Relaxed surfaces of RhPd2Te2Bi (Pnma)

Miller indices refer to the conventional cell with roughly a = 5.6 Å, b = 4.2 Å, c = 21.5 Å. A slab's termination, or an adsorbate's site, needn't be the most stable one. Unless it was free, the lattice is the bulk crystal's, which may come from another functional.

A (001) slab (4 Bi, 8 Pd, 4 Rh and 8 Te atoms), relaxed in RPBE:
24
Lattice="4.2509 0 0 0 5.7456 0 0 0 36.4449" pbc="T T F"
Te 3.188 4.52 7.85
Pd 1.063 3.866 9.195
Te 1.063 1.207 9.708
Rh 3.188 5.503 10.361
Pd 3.188 2.665 10.88
Bi 1.063 4.356 12.108
Bi 3.188 1.288 13.316
Pd 1.063 2.791 14.628
Rh 1.063 5.662 14.657
Te 3.188 4.319 15.707
Te 1.063 1.297 17.001
Pd 3.188 2.793 18.142
Pd 3.188 5.665 18.303
Te 1.063 4.17 19.444
Te 3.188 1.447 20.738
Rh 1.063 2.789 21.787
Pd 1.063 5.663 21.817
Bi 3.188 4.161 23.129
Bi 1.063 1.484 24.337
Pd 3.188 5.538 25.565
Rh 3.188 2.63 26.084
Te 1.063 4.08 26.737
Pd 1.063 0.993 27.25
Te 3.188 1.647 28.595

A (001) slab with H added as an adsorbate (8 Bi, 1 H, 16 Pd, 8 Rh and 16 Te atoms), relaxed in RPBE with the first 24 atoms held:
49
Lattice="4.2509 5.7456 0 -4.2509 5.7456 0 0 0 36.4449" pbc="T T F"
Te -1.063 4.52 6.6
Te 3.188 4.52 6.6
Pd 1.063 3.866 7.945
Pd 1.063 9.611 7.945
Te -3.188 6.953 8.458
Te 1.063 6.953 8.458
Rh -1.063 5.503 9.111
Rh 3.188 5.503 9.111
Pd -1.063 2.665 9.63
Pd -1.063 8.411 9.63
Bi -3.188 4.356 10.858
Bi 1.063 4.356 10.858
Bi -1.063 7.034 12.066
Bi 3.188 7.034 12.066
Pd 1.063 2.791 13.378
Rh -3.188 5.662 13.407
Rh 1.063 5.662 13.407
Pd 1.063 8.536 13.378
Te -1.063 4.319 14.457
Te 3.188 4.319 14.457
Te -3.188 7.043 15.751
Te 1.063 7.043 15.751
Pd -1.063 2.793 16.892
Pd -1.063 8.538 16.892
Pd 3.188 5.66 17.022
Pd -1.063 5.673 17.078
Te 1.059 4.171 18.2
Te 1.067 9.917 18.2
Te -1.063 7.192 19.51
Te 3.189 7.169 19.457
Rh 1.042 2.775 20.511
Rh 1.084 8.521 20.511
Pd -3.122 5.645 20.599
Pd 0.996 5.644 20.599
Bi -1.063 9.896 21.899
Bi -1.063 4.096 21.958
Bi 1.039 1.447 23.076
Bi 1.085 7.193 23.075
Pd -1.066 5.631 24.302
Rh -1.062 8.622 24.336
Pd 3.187 5.735 24.593
Rh -1.061 2.781 24.846
Te 1.096 4.133 25.559
Te 1.029 9.875 25.559
Pd -2.913 7.105 26.025
Pd 0.788 7.098 26.023
Te 3.188 7.086 27.122
Te -1.062 6.867 27.906
H -1.054 8.474 28.413

A (001) slab with H added as an adsorbate (8 Bi, 1 H, 16 Pd, 8 Rh and 16 Te atoms), relaxed in RPBE with the first 24 atoms held:
49
Lattice="4.2509 5.7456 0 -4.2509 5.7456 0 0 0 36.4449" pbc="T T F"
Te -1.063 4.52 6.6
Te 3.188 4.52 6.6
Pd 1.063 3.866 7.945
Pd 1.063 9.611 7.945
Te -3.188 6.953 8.458
Te 1.063 6.953 8.458
Rh -1.063 5.503 9.111
Rh 3.188 5.503 9.111
Pd -1.063 2.665 9.63
Pd -1.063 8.411 9.63
Bi -3.188 4.356 10.858
Bi 1.063 4.356 10.858
Bi -1.063 7.034 12.066
Bi 3.188 7.034 12.066
Pd 1.063 2.791 13.378
Rh -3.188 5.662 13.407
Rh 1.063 5.662 13.407
Pd 1.063 8.536 13.378
Te -1.063 4.319 14.457
Te 3.188 4.319 14.457
Te -3.188 7.043 15.751
Te 1.063 7.043 15.751
Pd -1.063 2.793 16.892
Pd -1.063 8.538 16.892
Pd -1.063 5.659 17.025
Pd 3.189 5.673 17.068
Te 1.07 4.168 18.202
Te 1.062 9.912 18.201
Te -1.059 1.43 19.51
Te -1.059 7.159 19.458
Rh 1.086 2.762 20.505
Rh 1.049 8.509 20.506
Pd -3.244 5.632 20.605
Pd 1.131 5.632 20.608
Bi -1.054 4.139 21.904
Bi -1.055 9.826 21.959
Bi -3.148 7.173 23.075
Bi 1.057 7.178 23.076
Rh -1.041 2.849 24.335
Pd 3.208 5.613 24.31
Pd -1.043 5.711 24.59
Rh -1.043 8.5 24.848
Te 1.048 4.114 25.557
Te 1.121 9.853 25.554
Pd 0.817 1.317 26.024
Pd 1.355 7.06 26.027
Te -1.041 7.077 27.132
Te 3.213 6.92 27.908
H 3.222 5.249 28.154

A (001) slab (8 Bi, 16 Pd, 8 Rh and 16 Te atoms), relaxed in RPBE with the first 24 atoms held:
48
Lattice="4.2509 5.7456 0 -4.2509 5.7456 0 0 0 36.4449" pbc="T T F"
Te -1.063 4.52 6.6
Te 3.188 4.52 6.6
Pd 1.063 3.866 7.945
Pd 1.063 9.611 7.945
Te -3.188 6.953 8.458
Te 1.063 6.953 8.458
Rh -1.063 5.503 9.111
Rh 3.188 5.503 9.111
Pd -1.063 2.665 9.63
Pd -1.063 8.411 9.63
Bi -3.188 4.356 10.858
Bi 1.063 4.356 10.858
Bi -1.063 7.034 12.066
Bi 3.188 7.034 12.066
Pd 1.063 2.791 13.378
Rh -3.188 5.662 13.407
Rh 1.063 5.662 13.407
Pd 1.063 8.536 13.378
Te -1.063 4.319 14.457
Te 3.188 4.319 14.457
Te -3.188 7.043 15.751
Te 1.063 7.043 15.751
Pd -1.063 2.793 16.892
Pd -1.063 8.538 16.892
Pd -1.063 5.662 17.031
Pd 3.188 5.671 17.057
Te 1.063 4.177 18.197
Te 1.062 9.922 18.197
Te -1.062 1.438 19.496
Te -1.062 7.199 19.451
Rh 1.071 2.781 20.517
Rh 1.055 8.527 20.517
Pd -3.216 5.645 20.589
Pd 1.092 5.644 20.589
Bi -1.062 4.144 21.925
Bi -1.062 9.856 21.977
Bi 1.027 7.161 23.05
Bi -3.152 7.161 23.05
Rh -1.063 2.809 24.337
Pd 3.188 5.613 24.378
Pd -1.062 5.654 24.593
Rh -1.062 8.464 24.752
Te 1.03 4.065 25.565
Te 1.097 9.812 25.566
Pd 0.845 1.347 25.981
Pd 1.281 7.094 25.98
Te -1.063 7.144 27.136
Te 3.188 6.411 27.589

A (001) slab with S added as an adsorbate (8 Bi, 16 Pd, 8 Rh, 1 S and 16 Te atoms), relaxed in RPBE with the first 24 atoms held:
49
Lattice="4.2509 5.7456 0 -4.2509 5.7456 0 0 0 36.4449" pbc="T T F"
Te -1.063 4.52 6.6
Te 3.188 4.52 6.6
Pd 1.063 3.866 7.945
Pd 1.063 9.611 7.945
Te -3.188 6.953 8.458
Te 1.063 6.953 8.458
Rh -1.063 5.503 9.111
Rh 3.188 5.503 9.111
Pd -1.063 2.665 9.63
Pd -1.063 8.411 9.63
Bi -3.188 4.356 10.858
Bi 1.063 4.356 10.858
Bi -1.063 7.034 12.066
Bi 3.188 7.034 12.066
Pd 1.063 2.791 13.378
Rh -3.188 5.662 13.407
Rh 1.063 5.662 13.407
Pd 1.063 8.536 13.378
Te -1.063 4.319 14.457
Te 3.188 4.319 14.457
Te -3.188 7.043 15.751
Te 1.063 7.043 15.751
Pd -1.063 2.793 16.892
Pd -1.063 8.538 16.892
Pd -1.063 5.672 17.044
Pd 3.188 5.66 17.018
Te 1.049 4.172 18.2
Te 1.076 9.917 18.2
Te 3.188 7.146 19.466
Te -1.063 7.178 19.487
Rh 1.028 2.759 20.486
Rh 1.098 8.505 20.486
Pd -3.121 5.632 20.604
Pd 0.996 5.632 20.604
Bi -1.063 9.858 21.843
Bi -1.063 4.112 22.014
Bi 1.048 1.449 23.069
Bi 1.078 7.195 23.069
Pd 3.188 5.719 24.312
Rh -1.063 8.562 24.307
Pd -1.063 5.68 24.446
Rh -1.063 2.772 24.864
Te 1.186 4.155 25.473
Te 0.94 9.901 25.473
Pd -3.079 6.988 26.093
Pd 0.953 6.988 26.093
Te -1.063 2.021 27.348
Te -1.063 6.524 27.732
S -1.063 4.284 28.687

A (001) slab with S added as an adsorbate (8 Bi, 16 Pd, 8 Rh, 1 S and 16 Te atoms), relaxed in RPBE with the first 24 atoms held:
49
Lattice="4.2509 5.7456 0 -4.2509 5.7456 0 0 0 36.4449" pbc="T T F"
Te -1.063 4.52 6.6
Te 3.188 4.52 6.6
Pd 1.063 3.866 7.945
Pd 1.063 9.611 7.945
Te -3.188 6.953 8.458
Te 1.063 6.953 8.458
Rh -1.063 5.503 9.111
Rh 3.188 5.503 9.111
Pd -1.063 2.665 9.63
Pd -1.063 8.411 9.63
Bi -3.188 4.356 10.858
Bi 1.063 4.356 10.858
Bi -1.063 7.034 12.066
Bi 3.188 7.034 12.066
Pd 1.063 2.791 13.378
Rh -3.188 5.662 13.407
Rh 1.063 5.662 13.407
Pd 1.063 8.536 13.378
Te -1.063 4.319 14.457
Te 3.188 4.319 14.457
Te -3.188 7.043 15.751
Te 1.063 7.043 15.751
Pd -1.063 2.793 16.892
Pd -1.063 8.538 16.892
Pd -1.063 5.666 17.044
Pd 3.188 5.664 17.054
Te 1.057 4.176 18.201
Te 1.068 9.922 18.201
Te -1.063 7.219 19.49
Te 3.188 7.171 19.498
Rh 1.067 2.792 20.509
Rh 1.059 8.538 20.509
Pd -3.107 5.661 20.571
Pd 0.982 5.661 20.571
Bi -1.063 4.153 21.922
Bi -1.063 9.91 21.887
Bi -3.156 7.136 23.058
Bi 1.03 7.136 23.058
Pd -1.063 5.516 24.436
Rh -1.063 8.603 24.36
Pd 3.188 6.212 24.693
Te 1.168 4.208 25.388
Te 0.958 9.953 25.388
Pd -3 7.131 26.121
Pd 0.875 7.131 26.121
Rh -1.063 3.213 26.377
Te 3.188 6.599 27.403
Te -1.063 6.807 27.855
S -1.063 4.43 28.294

A (001) slab with S added as an adsorbate (8 Bi, 16 Pd, 8 Rh, 1 S and 16 Te atoms), relaxed in RPBE with the first 24 atoms held:
49
Lattice="4.2509 5.7456 0 -4.2509 5.7456 0 0 0 36.4449" pbc="T T F"
Te -1.063 4.52 6.6
Te 3.188 4.52 6.6
Pd 1.063 3.866 7.945
Pd 1.063 9.611 7.945
Te -3.188 6.953 8.458
Te 1.063 6.953 8.458
Rh -1.063 5.503 9.111
Rh 3.188 5.503 9.111
Pd -1.063 2.665 9.63
Pd -1.063 8.411 9.63
Bi -3.188 4.356 10.858
Bi 1.063 4.356 10.858
Bi -1.063 7.034 12.066
Bi 3.188 7.034 12.066
Pd 1.063 2.791 13.378
Rh -3.188 5.662 13.407
Rh 1.063 5.662 13.407
Pd 1.063 8.536 13.378
Te -1.063 4.319 14.457
Te 3.188 4.319 14.457
Te -3.188 7.043 15.751
Te 1.063 7.043 15.751
Pd -1.063 2.793 16.892
Pd -1.063 8.538 16.892
Pd -1.068 5.659 17.023
Pd 3.194 5.671 17.06
Te 1.064 4.168 18.18
Te 1.058 9.917 18.225
Te -1.058 7.151 19.441
Te 3.178 7.164 19.509
Rh 1.076 2.754 20.457
Rh 1.044 8.496 20.525
Pd -3.234 5.625 20.639
Pd 1.106 5.619 20.583
Bi -1.045 4.118 21.934
Bi -1.087 9.81 21.94
Bi -3.146 7.189 23.047
Bi 1.051 7.153 23.086
Pd 3.164 5.549 24.276
Rh -1.032 2.773 24.356
Pd -0.933 5.65 24.646
Rh -1.165 8.467 24.862
Te 1.066 9.747 25.515
Te 0.98 4.08 25.757
Pd -3.387 6.801 25.91
Pd 1.409 6.977 26.1
Te -1.027 7.052 27.118
Te -0.876 1.359 27.862
S -0.159 3.598 28.279
